Relaxed structures from a DFT study of the reaction O-MoCl4* + HCOOH → O-MoCl3(O2CH)* + HCl (co-reactant's ligand exchange; following O-H* + MoCl5 → O-MoCl4* + HCl; the grafted Mo is bonded to one O of the surface) on α-cristobalite SiO2(101) with 4.9 single silanols per nm²

They can include metastable forms and reference structures, such as a clean host or a free molecule. Learned potentials proposed many of the starting structures, and made any amorphous part.

A slab (CCl4H17MoO66Si32, net moment 1 μB), relaxed in r2SCAN+rVV10 with the first 40 atoms held:
121
Lattice="12.8567 0 0 -2.0524 12.6918 0 0 0 27.5" pbc="T T F"
H 7.08 2.814 6
H 3.353 5.987 6
H -0.375 9.16 6
H 8.755 12.333 6
H 1.73 0.184 6.474
H 10.859 3.357 6.474
H 7.132 6.53 6.474
H 3.405 9.703 6.474
O 5.86 1.102 7.332
O 2.133 4.275 7.332
O 11.262 7.448 7.332
O 7.535 10.621 7.332
Si 6.589 2.542 7.355
Si 2.862 5.715 7.355
Si -0.866 8.888 7.355
Si 8.264 12.061 7.355
Si 2.254 0.294 7.843
O 9.266 0.518 7.774
Si 11.383 3.467 7.843
O 5.539 3.691 7.774
Si 7.656 6.64 7.843
O 1.812 6.864 7.774
Si 3.929 9.813 7.843
O 10.942 10.037 7.774
O 0 2.816 7.898
O 9.129 5.989 7.898
O 5.402 9.162 7.898
O 1.675 12.335 7.898
Si 5.232 0.017 8.345
O 2.383 1.84 8.29
Si 1.505 3.19 8.345
O 11.512 5.013 8.29
Si 10.634 6.363 8.345
O 7.785 8.186 8.29
Si 6.907 9.536 8.345
O 4.058 11.358 8.29
O 7.806 2.577 8.414
O 4.078 5.75 8.414
O 0.351 8.923 8.414
O 9.48 12.096 8.414
Si 1.648 8.062 8.848
Si 10.775 11.24 8.844
Si 9.107 1.719 8.853
O 10.408 2.675 8.863
Si 5.378 4.893 8.855
O 6.68 5.848 8.863
O 2.947 9.023 8.867
O -0.769 12.185 8.867
O 5.25 0.632 9.844
O 1.544 3.841 9.816
O 10.65 7.008 9.824
O 6.95 10.159 9.829
O 8.934 1.136 10.349
O 1.436 7.47 10.336
O 10.535 10.675 10.334
O 5.191 4.326 10.356
O 0.158 2.12 11.216
Si 4.652 0.412 11.323
Si 0.899 3.56 11.262
O 9.255 5.333 11.27
Si 10.024 6.757 11.29
O 5.483 8.523 11.271
Si 6.313 9.915 11.287
O 1.811 11.677 11.327
O -0.151 4.731 11.617
O 5.315 11.141 11.614
O 3.63 1.596 11.7
O 9.007 7.953 11.662
Si 11.069 10.854 11.845
Si 9.455 1.347 11.87
Si 5.711 4.526 11.881
Si 1.965 7.608 11.858
O -0.316 10.173 11.937
O 3.446 7.013 12.02
O 10.931 0.724 12.076
O 7.177 3.887 12.07
O 9.573 2.91 12.24
O 5.834 6.087 12.276
O 2.076 9.187 12.253
Si 1.205 10.525 12.254
O -1.591 12.404 12.257
O 5.824 0.401 12.434
Si 12.475 1.093 12.354
O 2.072 3.603 12.37
Si 8.714 4.273 12.376
O 11.218 6.771 12.38
Si 4.968 7.444 12.37
O 7.469 9.907 12.41
O 8.419 0.575 12.841
Si 3.39 2.773 12.799
Si -0.357 5.865 12.759
O 0.947 6.825 12.831
Si 8.807 9.085 12.812
O 10.067 10.099 12.843
Si 5.115 12.245 12.777
O 4.677 3.747 12.851
O -0.187 1.796 13.81
O 1.282 11.112 13.822
O 8.839 4.901 13.864
O 5.175 8.026 13.867
H 4.942 8.94 14.071
H 0.671 1.669 14.238
O 2.999 2.169 14.248
H 9.727 5.061 14.206
O -0.707 5.16 14.18
O 4.933 11.409 14.153
H -0.394 4.258 14.312
O 8.698 8.457 14.294
H 7.971 7.852 14.467
H 3.616 1.654 14.781
H 4.468 11.798 14.903
Cl -0.384 9.113 15.323
Mo 1.117 10.932 15.59
Cl -0.698 12.348 15.923
Cl 2.817 9.436 15.998
Cl 4.622 0 16.17
H -1.234 9.634 17.115
O 0.816 10.641 17.73
O -1.235 9.787 18.1
C -0.109 10.298 18.467
H -0.015 10.417 19.548

A slab (CCl4H17MoO66Si32, net moment 1 μB), relaxed in r2SCAN+rVV10 with the first 40 atoms held:
121
Lattice="12.8567 0 0 -2.0524 12.6918 0 0 0 27.5" pbc="T T F"
H 7.08 2.814 6
H 3.353 5.987 6
H -0.375 9.16 6
H 8.755 12.333 6
H 1.73 0.184 6.474
H 10.859 3.357 6.474
H 7.132 6.53 6.474
H 3.405 9.703 6.474
O 5.86 1.102 7.332
O 2.133 4.275 7.332
O 11.262 7.448 7.332
O 7.535 10.621 7.332
Si 6.589 2.542 7.355
Si 2.862 5.715 7.355
Si -0.866 8.888 7.355
Si 8.264 12.061 7.355
Si 2.254 0.294 7.843
O 9.266 0.518 7.774
Si 11.383 3.467 7.843
O 5.539 3.691 7.774
Si 7.656 6.64 7.843
O 1.812 6.864 7.774
Si 3.929 9.813 7.843
O 10.942 10.037 7.774
O 0 2.816 7.898
O 9.129 5.989 7.898
O 5.402 9.162 7.898
O 1.675 12.335 7.898
Si 5.232 0.017 8.345
O 2.383 1.84 8.29
Si 1.505 3.19 8.345
O 11.512 5.013 8.29
Si 10.634 6.363 8.345
O 7.785 8.186 8.29
Si 6.907 9.536 8.345
O 4.058 11.358 8.29
O 7.806 2.577 8.414
O 4.078 5.75 8.414
O 0.351 8.923 8.414
O 9.48 12.096 8.414
Si 1.649 8.062 8.849
Si 10.774 11.24 8.844
Si 9.107 1.718 8.853
O 10.408 2.675 8.863
Si 5.378 4.892 8.854
O 6.68 5.847 8.863
O 2.948 9.025 8.867
O -0.769 12.183 8.867
O 5.254 0.631 9.844
O 1.544 3.836 9.82
O 10.65 7.005 9.826
O 6.949 10.167 9.825
O 8.931 1.133 10.347
O 1.453 7.475 10.342
O 10.524 10.677 10.333
O 5.185 4.32 10.351
O 0.163 2.118 11.228
Si 4.655 0.414 11.322
Si 0.906 3.557 11.27
O 9.265 5.332 11.283
Si 10.028 6.758 11.295
O 5.491 8.524 11.264
Si 6.313 9.92 11.281
O 1.805 11.684 11.326
O -0.138 4.733 11.628
O 5.31 11.141 11.611
O 3.636 1.602 11.696
O 9.011 7.952 11.664
Si 11.065 10.847 11.842
Si 9.457 1.342 11.867
Si 5.718 4.519 11.871
Si 1.975 7.623 11.866
O -0.32 10.163 11.915
O 7.182 3.873 12.048
O 3.456 7.032 12.05
O 10.933 0.715 12.065
O 9.579 2.904 12.238
Si 1.194 10.532 12.248
O 5.846 6.082 12.257
O 2.078 9.203 12.257
O -1.592 12.394 12.263
O 5.822 0.398 12.437
Si 12.474 1.084 12.357
O 2.079 3.598 12.379
Si 8.714 4.263 12.376
O 11.226 6.773 12.381
Si 4.991 7.443 12.368
O 7.474 9.919 12.398
O 8.421 0.57 12.838
Si 3.401 2.773 12.801
O 4.685 3.751 12.85
Si -0.347 5.873 12.764
O 0.952 6.841 12.836
Si 8.8 9.086 12.811
O 10.074 10.084 12.846
Si 5.116 12.243 12.777
O -0.2 1.781 13.816
O 1.221 11.129 13.815
O 8.808 4.875 13.871
O 5.247 8.022 13.861
H 4.965 8.918 14.082
H 9.68 5.092 14.22
O -0.683 5.177 14.193
O 4.941 11.41 14.155
H 0.644 1.634 14.263
O 3.03 2.16 14.253
H -0.394 4.266 14.317
O 8.657 8.459 14.29
H 7.838 7.994 14.487
H 3.662 1.655 14.778
H 4.442 11.785 14.891
Cl -0.494 9.226 15.496
Mo 1.038 10.95 15.58
Cl 2.781 9.336 15.748
Cl -0.662 12.433 16
Cl 2.6 12.618 16.19
H 1.571 8.417 17.24
O 0.926 10.633 17.75
O 1.263 8.446 18.182
C 0.957 9.661 18.502
H 0.709 9.779 19.559

A slab (CCl4H17MoO66Si32, net moment 1 μB), relaxed in r2SCAN+rVV10 with the first 40 atoms held:
121
Lattice="12.8567 0 0 -2.0524 12.6918 0 0 0 27.5" pbc="T T F"
H 7.08 2.814 6
H 3.353 5.987 6
H -0.375 9.16 6
H 8.755 12.333 6
H 1.73 0.184 6.474
H 10.859 3.357 6.474
H 7.132 6.53 6.474
H 3.405 9.703 6.474
O 5.86 1.102 7.332
O 2.133 4.275 7.332
O 11.262 7.448 7.332
O 7.535 10.621 7.332
Si 6.589 2.542 7.355
Si 2.862 5.715 7.355
Si -0.866 8.888 7.355
Si 8.264 12.061 7.355
Si 2.254 0.294 7.843
O 9.266 0.518 7.774
Si 11.383 3.467 7.843
O 5.539 3.691 7.774
Si 7.656 6.64 7.843
O 1.812 6.864 7.774
Si 3.929 9.813 7.843
O 10.942 10.037 7.774
O 0 2.816 7.898
O 9.129 5.989 7.898
O 5.402 9.162 7.898
O 1.675 12.335 7.898
Si 5.232 0.017 8.345
O 2.383 1.84 8.29
Si 1.505 3.19 8.345
O 11.512 5.013 8.29
Si 10.634 6.363 8.345
O 7.785 8.186 8.29
Si 6.907 9.536 8.345
O 4.058 11.358 8.29
O 7.806 2.577 8.414
O 4.078 5.75 8.414
O 0.351 8.923 8.414
O 9.48 12.096 8.414
Si 1.649 8.062 8.849
Si 10.775 11.24 8.844
Si 9.107 1.718 8.853
O 10.408 2.675 8.863
Si 5.378 4.893 8.854
O 6.68 5.848 8.863
O 2.948 9.025 8.867
O -0.769 12.184 8.867
O 5.249 0.628 9.846
O 1.545 3.839 9.818
O 10.649 7.007 9.825
O 6.95 10.167 9.824
O 8.93 1.135 10.347
O 1.448 7.473 10.34
O 10.531 10.676 10.335
O 5.187 4.324 10.354
O 0.161 2.124 11.222
Si 4.653 0.419 11.326
Si 0.903 3.563 11.267
O 9.26 5.338 11.284
Si 10.026 6.763 11.293
O 5.486 8.53 11.264
Si 6.311 9.924 11.28
O 1.801 11.691 11.348
O -0.142 4.74 11.62
O 5.31 11.148 11.606
O 3.637 1.611 11.694
O 9.01 7.96 11.661
Si 11.065 10.852 11.846
Si 9.455 1.346 11.867
Si 5.716 4.528 11.874
Si 1.972 7.619 11.863
O -0.32 10.169 11.936
O 3.454 7.028 12.042
O 10.931 0.721 12.065
O 7.179 3.882 12.058
O 9.576 2.909 12.236
O 5.844 6.09 12.261
O 2.08 9.2 12.253
Si 1.197 10.53 12.262
O -1.594 12.401 12.26
O 5.825 0.407 12.436
Si 12.472 1.092 12.353
O 2.074 3.606 12.378
Si 8.713 4.27 12.379
O 11.224 6.78 12.38
Si 4.984 7.449 12.367
O 7.47 9.922 12.4
O 8.422 0.574 12.841
Si 3.397 2.781 12.799
Si -0.352 5.875 12.761
O 0.949 6.841 12.835
Si 8.799 9.09 12.811
O 10.07 10.092 12.849
Si 5.116 12.248 12.774
O 4.679 3.761 12.851
O -0.199 1.791 13.812
O 1.243 11.089 13.843
O 8.817 4.881 13.874
O 5.226 8.033 13.861
H 4.968 8.939 14.07
O 4.936 11.407 14.146
H 0.651 1.646 14.25
O 3.025 2.166 14.25
H 9.693 5.088 14.219
O -0.697 5.174 14.184
H -0.392 4.27 14.315
O 8.66 8.46 14.288
H 7.853 7.973 14.481
H 3.651 1.626 14.749
H 4.457 11.79 14.892
Cl -0.398 9.154 15.64
Mo 1.108 10.861 15.606
Cl 2.831 9.374 15.88
Cl -0.709 12.377 15.907
Cl 2.592 12.662 16.152
H 2.153 0.192 17.741
O 1.014 10.712 17.807
O 0.345 12.678 18.683
C 0.799 11.468 18.751
H 0.996 11.137 19.774

A slab (CCl4H17MoO66Si32, net moment 1 μB), relaxed in r2SCAN+rVV10 with the first 40 atoms held:
121
Lattice="12.8567 0 0 -2.0524 12.6918 0 0 0 27.5" pbc="T T F"
H 7.08 2.814 6
H 3.353 5.987 6
H -0.375 9.16 6
H 8.755 12.333 6
H 1.73 0.184 6.474
H 10.859 3.357 6.474
H 7.132 6.53 6.474
H 3.405 9.703 6.474
O 5.86 1.102 7.332
O 2.133 4.275 7.332
O 11.262 7.448 7.332
O 7.535 10.621 7.332
Si 6.589 2.542 7.355
Si 2.862 5.715 7.355
Si -0.866 8.888 7.355
Si 8.264 12.061 7.355
Si 2.254 0.294 7.843
O 9.266 0.518 7.774
Si 11.383 3.467 7.843
O 5.539 3.691 7.774
Si 7.656 6.64 7.843
O 1.812 6.864 7.774
Si 3.929 9.813 7.843
O 10.942 10.037 7.774
O 0 2.816 7.898
O 9.129 5.989 7.898
O 5.402 9.162 7.898
O 1.675 12.335 7.898
Si 5.232 0.017 8.345
O 2.383 1.84 8.29
Si 1.505 3.19 8.345
O 11.512 5.013 8.29
Si 10.634 6.363 8.345
O 7.785 8.186 8.29
Si 6.907 9.536 8.345
O 4.058 11.358 8.29
O 7.806 2.577 8.414
O 4.078 5.75 8.414
O 0.351 8.923 8.414
O 9.48 12.096 8.414
Si 1.649 8.063 8.849
Si 10.774 11.24 8.844
Si 9.107 1.718 8.853
O 10.408 2.675 8.863
Si 5.378 4.892 8.854
O 6.68 5.847 8.864
O 2.948 9.025 8.867
O -0.769 12.184 8.867
O 5.254 0.632 9.844
O 1.539 3.836 9.82
O 10.65 7.006 9.825
O 6.951 10.167 9.824
O 8.934 1.134 10.347
O 1.45 7.477 10.342
O 10.526 10.675 10.333
O 5.185 4.322 10.353
O 0.16 2.119 11.233
Si 4.653 0.413 11.322
Si 0.902 3.558 11.271
O 9.263 5.333 11.283
Si 10.026 6.759 11.293
O 5.49 8.524 11.263
Si 6.311 9.921 11.279
O 1.802 11.683 11.323
O -0.143 4.733 11.631
O 5.308 11.143 11.603
O 3.634 1.602 11.695
O 9.008 7.955 11.66
Si 11.064 10.846 11.843
Si 9.456 1.343 11.869
Si 5.715 4.521 11.873
Si 1.973 7.623 11.866
O -0.32 10.164 11.923
O 3.454 7.032 12.046
O 10.931 0.717 12.075
O 7.18 3.877 12.052
O 9.576 2.907 12.24
Si 1.196 10.533 12.249
O 5.842 6.084 12.262
O 2.078 9.203 12.26
O -1.594 12.394 12.263
O 5.818 0.394 12.439
Si 12.473 1.084 12.362
O 2.077 3.601 12.377
Si 8.712 4.266 12.377
O 11.223 6.777 12.381
Si 4.987 7.445 12.368
O 7.47 9.922 12.397
O 8.417 0.572 12.837
Si 3.398 2.773 12.799
Si -0.35 5.876 12.764
O 0.951 6.84 12.835
Si 8.796 9.086 12.808
O 10.071 10.083 12.846
Si 5.115 12.242 12.773
O 4.683 3.75 12.851
O -0.194 1.774 13.825
O 1.236 11.137 13.814
O 8.809 4.88 13.871
O 5.237 8.028 13.861
H 4.961 8.928 14.077
O 4.946 11.399 14.146
O 3.02 2.159 14.249
H 9.682 5.096 14.217
O -0.689 5.187 14.196
H 0.661 1.643 14.256
H -0.391 4.28 14.329
O 8.647 8.455 14.284
H 7.827 7.99 14.476
H 3.654 1.66 14.777
H 4.463 11.776 14.892
Cl -0.478 9.203 15.368
Mo 1.093 10.958 15.583
Cl 2.788 9.378 15.815
Cl -0.63 12.397 16.079
Cl 2.624 12.658 16.147
H 0.333 8.4 17.101
O 0.956 10.59 17.736
O 0.518 8.407 18.079
C 0.819 9.604 18.459
H 0.954 9.696 19.539

A slab (CCl3H16MoO66Si32, net moment 1 μB), relaxed in r2SCAN+rVV10 with the first 40 atoms held:
119
Lattice="12.8567 0 0 -2.0524 12.6918 0 0 0 27.5" pbc="T T F"
H 7.08 2.814 6
H 3.353 5.987 6
H -0.375 9.16 6
H 8.755 12.333 6
H 1.73 0.184 6.474
H 10.859 3.357 6.474
H 7.132 6.53 6.474
H 3.405 9.703 6.474
O 5.86 1.102 7.332
O 2.133 4.275 7.332
O 11.262 7.448 7.332
O 7.535 10.621 7.332
Si 6.589 2.542 7.355
Si 2.862 5.715 7.355
Si -0.866 8.888 7.355
Si 8.264 12.061 7.355
Si 2.254 0.294 7.843
O 9.266 0.518 7.774
Si 11.383 3.467 7.843
O 5.539 3.691 7.774
Si 7.656 6.64 7.843
O 1.812 6.864 7.774
Si 3.929 9.813 7.843
O 10.942 10.037 7.774
O 0 2.816 7.898
O 9.129 5.989 7.898
O 5.402 9.162 7.898
O 1.675 12.335 7.898
Si 5.232 0.017 8.345
O 2.383 1.84 8.29
Si 1.505 3.19 8.345
O 11.512 5.013 8.29
Si 10.634 6.363 8.345
O 7.785 8.186 8.29
Si 6.907 9.536 8.345
O 4.058 11.358 8.29
O 7.806 2.577 8.414
O 4.078 5.75 8.414
O 0.351 8.923 8.414
O 9.48 12.096 8.414
Si 1.648 8.062 8.848
Si 10.774 11.24 8.843
Si 9.107 1.718 8.853
O 10.408 2.675 8.863
Si 5.378 4.893 8.855
O 6.68 5.848 8.864
O 2.948 9.023 8.868
O -0.769 12.184 8.867
O 5.261 0.641 9.839
O 1.539 3.834 9.821
O 10.653 7.006 9.825
O 6.951 10.159 9.83
O 8.931 1.131 10.347
O 1.442 7.472 10.338
O 10.521 10.675 10.331
O 5.188 4.323 10.354
O 0.169 2.102 11.226
Si 4.666 0.396 11.315
Si 0.91 3.541 11.273
O 9.278 5.314 11.271
Si 10.035 6.744 11.292
O 5.515 8.5 11.273
Si 6.329 9.9 11.292
O 1.845 11.652 11.289
O -0.14 4.707 11.649
O 5.319 11.112 11.634
O 3.631 1.564 11.707
O 9.012 7.93 11.674
Si 11.085 10.839 11.832
Si 9.463 1.33 11.866
Si 5.721 4.507 11.876
Si 1.979 7.606 11.857
O -0.294 10.172 11.878
O 7.191 3.87 12.047
O 3.461 7.01 12.013
O 10.938 0.701 12.058
O 9.586 2.891 12.244
Si 1.219 10.52 12.23
O 5.842 6.064 12.287
O 2.088 9.181 12.263
O -1.582 12.384 12.264
O 5.836 0.388 12.429
Si 12.479 1.07 12.356
O 2.09 3.579 12.374
Si 8.724 4.253 12.37
O 11.235 6.764 12.376
Si 4.985 7.426 12.371
O 7.494 9.902 12.407
O 8.431 0.556 12.84
Si 3.406 2.747 12.802
O 4.697 3.716 12.845
Si -0.341 5.864 12.766
O 0.968 6.816 12.831
Si 8.826 9.074 12.813
O 10.101 10.068 12.839
Si 5.124 12.231 12.783
O -0.198 1.763 13.817
O 1.316 11.177 13.77
O 8.832 4.879 13.86
O 5.193 8.012 13.868
H 4.918 8.912 14.08
H 9.716 5.038 14.212
O -0.693 5.201 14.209
O 4.934 11.408 14.166
H 0.637 1.598 14.274
O 3.028 2.149 14.258
O 8.715 8.459 14.302
H -0.359 4.313 14.378
H 7.937 7.928 14.5
H 3.662 1.669 14.801
O -0.215 9.319 14.764
H 4.519 11.812 14.935
Mo 1.093 10.922 15.52
C -0.497 9.009 15.946
Cl 2.769 9.407 15.945
Cl -0.7 12.296 15.956
H -1.185 8.198 16.195
Cl 2.495 12.595 16.321
O 0.064 9.692 16.863

A slab (CCl3H16MoO66Si32, net moment 1 μB), relaxed in r2SCAN+rVV10 with the first 40 atoms held:
119
Lattice="12.8567 0 0 -2.0524 12.6918 0 0 0 27.5" pbc="T T F"
H 7.08 2.814 6
H 3.353 5.987 6
H -0.375 9.16 6
H 8.755 12.333 6
H 1.73 0.184 6.474
H 10.859 3.357 6.474
H 7.132 6.53 6.474
H 3.405 9.703 6.474
O 5.86 1.102 7.332
O 2.133 4.275 7.332
O 11.262 7.448 7.332
O 7.535 10.621 7.332
Si 6.589 2.542 7.355
Si 2.862 5.715 7.355
Si -0.866 8.888 7.355
Si 8.264 12.061 7.355
Si 2.254 0.294 7.843
O 9.266 0.518 7.774
Si 11.383 3.467 7.843
O 5.539 3.691 7.774
Si 7.656 6.64 7.843
O 1.812 6.864 7.774
Si 3.929 9.813 7.843
O 10.942 10.037 7.774
O 0 2.816 7.898
O 9.129 5.989 7.898
O 5.402 9.162 7.898
O 1.675 12.335 7.898
Si 5.232 0.017 8.345
O 2.383 1.84 8.29
Si 1.505 3.19 8.345
O 11.512 5.013 8.29
Si 10.634 6.363 8.345
O 7.785 8.186 8.29
Si 6.907 9.536 8.345
O 4.058 11.358 8.29
O 7.806 2.577 8.414
O 4.078 5.75 8.414
O 0.351 8.923 8.414
O 9.48 12.096 8.414
Si 1.648 8.063 8.847
Si 10.775 11.24 8.843
Si 9.108 1.719 8.853
O 10.408 2.677 8.862
Si 5.377 4.892 8.856
O 6.68 5.847 8.864
O 2.949 9.023 8.868
O -0.769 12.184 8.867
O 5.261 0.64 9.839
O 1.543 3.836 9.82
O 10.65 7.006 9.825
O 6.941 10.158 9.83
O 8.948 1.129 10.346
O 1.431 7.479 10.338
O 10.532 10.669 10.331
O 5.184 4.327 10.357
O 0.178 2.106 11.23
Si 4.668 0.403 11.316
Si 0.911 3.549 11.271
O 9.269 5.33 11.283
Si 10.033 6.755 11.295
O 5.515 8.506 11.294
Si 6.323 9.91 11.296
O 1.843 11.659 11.303
O -0.138 4.718 11.638
O 5.316 11.126 11.635
O 3.63 1.574 11.695
O 9.016 7.947 11.672
Si 11.088 10.834 11.835
Si 9.473 1.341 11.867
Si 5.719 4.508 11.878
Si 1.971 7.61 11.855
O -0.292 10.159 11.903
O 7.187 3.868 12.042
O 3.452 7.007 11.995
O 10.948 0.716 12.081
O 9.591 2.905 12.233
Si 1.223 10.524 12.242
O 5.838 6.066 12.292
O 2.092 9.184 12.27
O -1.575 12.382 12.256
O 5.837 0.402 12.427
Si 12.494 1.072 12.361
O 2.087 3.587 12.377
Si 8.719 4.259 12.374
O 11.235 6.771 12.377
Si 4.971 7.422 12.374
O 7.498 9.927 12.399
O 8.436 0.572 12.833
Si 3.402 2.749 12.797
Si -0.345 5.865 12.767
O 0.963 6.824 12.834
Si 8.818 9.086 12.815
O 10.105 10.068 12.845
Si 5.128 12.248 12.784
O 4.693 3.717 12.85
O -0.159 1.749 13.829
O 1.242 11.176 13.787
O 8.804 4.868 13.87
O 5.139 8.001 13.881
H 4.686 8.821 14.116
H 0.728 1.692 14.209
O 3.015 2.129 14.245
H 9.673 5.09 14.224
O -0.689 5.185 14.2
O 4.949 11.459 14.184
H -0.389 4.282 14.348
O 8.67 8.468 14.297
H 7.83 8.053 14.513
H 3.656 1.632 14.769
H 4.421 11.869 14.882
O 2.842 9.558 15.305
Cl -0.292 9.118 15.404
Mo 1.108 10.92 15.551
Cl 2.647 12.649 16.109
Cl -0.546 12.188 16.41
C 2.814 9.346 16.543
H 3.519 8.673 17.037
O 1.922 9.957 17.215

A slab (CCl3H16MoO66Si32, net moment 1 μB), relaxed in r2SCAN+rVV10 with the first 40 atoms held:
119
Lattice="12.8567 0 0 -2.0524 12.6918 0 0 0 27.5" pbc="T T F"
H 7.08 2.814 6
H 3.353 5.987 6
H -0.375 9.16 6
H 8.755 12.333 6
H 1.73 0.184 6.474
H 10.859 3.357 6.474
H 7.132 6.53 6.474
H 3.405 9.703 6.474
O 5.86 1.102 7.332
O 2.133 4.275 7.332
O 11.262 7.448 7.332
O 7.535 10.621 7.332
Si 6.589 2.542 7.355
Si 2.862 5.715 7.355
Si -0.866 8.888 7.355
Si 8.264 12.061 7.355
Si 2.254 0.294 7.843
O 9.266 0.518 7.774
Si 11.383 3.467 7.843
O 5.539 3.691 7.774
Si 7.656 6.64 7.843
O 1.812 6.864 7.774
Si 3.929 9.813 7.843
O 10.942 10.037 7.774
O 0 2.816 7.898
O 9.129 5.989 7.898
O 5.402 9.162 7.898
O 1.675 12.335 7.898
Si 5.232 0.017 8.345
O 2.383 1.84 8.29
Si 1.505 3.19 8.345
O 11.512 5.013 8.29
Si 10.634 6.363 8.345
O 7.785 8.186 8.29
Si 6.907 9.536 8.345
O 4.058 11.358 8.29
O 7.806 2.577 8.414
O 4.078 5.75 8.414
O 0.351 8.923 8.414
O 9.48 12.096 8.414
Si 9.106 1.72 8.849
Si 10.772 11.238 8.848
O 10.409 2.674 8.863
Si 5.379 4.892 8.851
O 6.68 5.849 8.863
Si 1.65 8.063 8.851
O 2.949 9.024 8.867
O -0.771 12.182 8.868
O 5.261 0.628 9.844
O 1.534 3.814 9.832
O 10.691 7.014 9.817
O 6.923 10.174 9.828
O 8.909 1.151 10.342
O 5.201 4.304 10.344
O 1.462 7.478 10.347
O 10.505 10.671 10.335
O 9.288 5.286 11.19
Si 4.651 0.386 11.316
O 0.171 2.088 11.263
Si 0.917 3.524 11.293
Si 10.041 6.717 11.257
O 5.512 8.492 11.251
Si 6.296 9.908 11.291
O 1.784 11.665 11.279
O 8.994 7.889 11.612
O 3.639 1.582 11.692
O -0.133 4.696 11.662
O 5.286 11.103 11.681
Si 9.447 1.335 11.858
Si 5.731 4.511 11.861
Si 1.971 7.631 11.876
O -0.335 10.152 11.903
Si 11.041 10.808 11.851
O 10.915 0.686 12.014
O 7.207 3.89 12.06
O 3.451 7.042 12.078
O 5.852 6.074 12.234
Si 1.174 10.538 12.239
O 9.598 2.895 12.26
Si 8.749 4.264 12.332
O 2.057 9.208 12.272
O -1.638 12.348 12.307
O 5.799 0.344 12.446
Si 12.446 1.049 12.369
O 2.097 3.571 12.395
O 11.206 6.733 12.379
Si 4.99 7.433 12.367
O 7.48 9.892 12.391
O 8.406 0.585 12.827
Si 3.426 2.749 12.806
O 4.709 3.732 12.838
Si -0.347 5.86 12.767
O 0.945 6.83 12.829
Si 8.778 9.009 12.763
O 10.059 9.998 12.839
Si 5.116 12.242 12.83
O -0.267 1.749 13.829
O 8.934 4.988 13.785
O 5.125 8.071 13.85
O 1.25 11.219 13.769
H 9.817 4.916 14.172
O -0.703 5.203 14.215
H 8.659 7.328 14.223
H 6.01 8.22 14.203
O 8.478 8.275 14.183
O 3.108 2.14 14.27
O 5.055 11.643 14.32
H 0.366 1.358 14.443
H -0.3 4.352 14.417
H 4.468 10.918 14.562
H 3.793 1.729 14.802
O -0.138 9.195 14.809
Mo 1.036 10.938 15.522
Cl 2.872 9.552 15.787
Cl -0.944 12.108 15.827
C -0.333 8.88 16.005
H -0.906 7.997 16.298
Cl 2.172 12.598 16.591
O 0.178 9.639 16.895

A slab (CCl3H16MoO66Si32, net moment 1 μB), relaxed in r2SCAN+rVV10 with the first 40 atoms held:
119
Lattice="12.8567 0 0 -2.0524 12.6918 0 0 0 27.5" pbc="T T F"
H 7.08 2.814 6
H 3.353 5.987 6
H -0.375 9.16 6
H 8.755 12.333 6
H 1.73 0.184 6.474
H 10.859 3.357 6.474
H 7.132 6.53 6.474
H 3.405 9.703 6.474
O 5.86 1.102 7.332
O 2.133 4.275 7.332
O 11.262 7.448 7.332
O 7.535 10.621 7.332
Si 6.589 2.542 7.355
Si 2.862 5.715 7.355
Si -0.866 8.888 7.355
Si 8.264 12.061 7.355
Si 2.254 0.294 7.843
O 9.266 0.518 7.774
Si 11.383 3.467 7.843
O 5.539 3.691 7.774
Si 7.656 6.64 7.843
O 1.812 6.864 7.774
Si 3.929 9.813 7.843
O 10.942 10.037 7.774
O 0 2.816 7.898
O 9.129 5.989 7.898
O 5.402 9.162 7.898
O 1.675 12.335 7.898
Si 5.232 0.017 8.345
O 2.383 1.84 8.29
Si 1.505 3.19 8.345
O 11.512 5.013 8.29
Si 10.634 6.363 8.345
O 7.785 8.186 8.29
Si 6.907 9.536 8.345
O 4.058 11.358 8.29
O 7.806 2.577 8.414
O 4.078 5.75 8.414
O 0.351 8.923 8.414
O 9.48 12.096 8.414
Si 1.649 8.062 8.848
Si 10.774 11.24 8.843
Si 9.106 1.718 8.853
O 10.408 2.674 8.863
Si 5.378 4.892 8.854
O 6.68 5.848 8.864
O 2.948 9.023 8.867
O -0.769 12.184 8.867
O 5.263 0.642 9.839
O 1.539 3.831 9.823
O 10.652 7.006 9.825
O 6.952 10.162 9.829
O 8.927 1.129 10.345
O 1.445 7.472 10.339
O 10.522 10.674 10.331
O 5.189 4.323 10.354
O 0.166 2.105 11.231
Si 4.667 0.397 11.315
Si 0.911 3.541 11.277
O 9.284 5.313 11.277
Si 10.038 6.744 11.294
O 5.521 8.498 11.269
Si 6.33 9.901 11.29
O 1.844 11.654 11.287
O 5.316 11.109 11.634
O 3.634 1.567 11.705
O -0.135 4.71 11.652
O 9.013 7.929 11.676
Si 11.086 10.837 11.832
Si 9.462 1.326 11.863
Si 5.724 4.507 11.875
Si 1.983 7.609 11.857
O -0.293 10.172 11.877
O 10.937 0.694 12.048
O 7.194 3.868 12.043
O 3.465 7.013 12.015
O 9.588 2.887 12.242
Si 1.219 10.522 12.229
O 5.846 6.064 12.285
O 2.091 9.184 12.262
O -1.583 12.383 12.264
O 5.836 0.387 12.429
Si 12.475 1.067 12.355
O 2.091 3.576 12.378
Si 8.727 4.249 12.371
O 11.24 6.767 12.376
Si 4.991 7.427 12.369
O 7.496 9.905 12.404
O 8.431 0.552 12.839
Si 3.41 2.747 12.804
O 4.7 3.717 12.845
Si -0.337 5.868 12.767
O 0.973 6.819 12.833
Si 8.826 9.075 12.813
O 10.104 10.064 12.84
Si 5.123 12.229 12.782
O -0.211 1.757 13.819
O 1.314 11.18 13.77
O 8.831 4.869 13.864
O 5.205 8.016 13.864
H 4.923 8.915 14.076
H 9.713 5.035 14.217
O -0.689 5.209 14.212
O 4.934 11.404 14.165
H 0.599 1.553 14.302
O 3.042 2.146 14.261
O 8.705 8.461 14.302
H -0.342 4.328 14.391
H 7.906 7.966 14.507
H 3.684 1.675 14.802
O -0.21 9.316 14.757
H 4.528 11.811 14.937
Mo 1.092 10.918 15.518
C -0.494 9.001 15.938
Cl 2.766 9.399 15.937
Cl -0.706 12.29 15.954
H -1.181 8.187 16.181
Cl 2.492 12.584 16.335
O 0.06 9.685 16.858
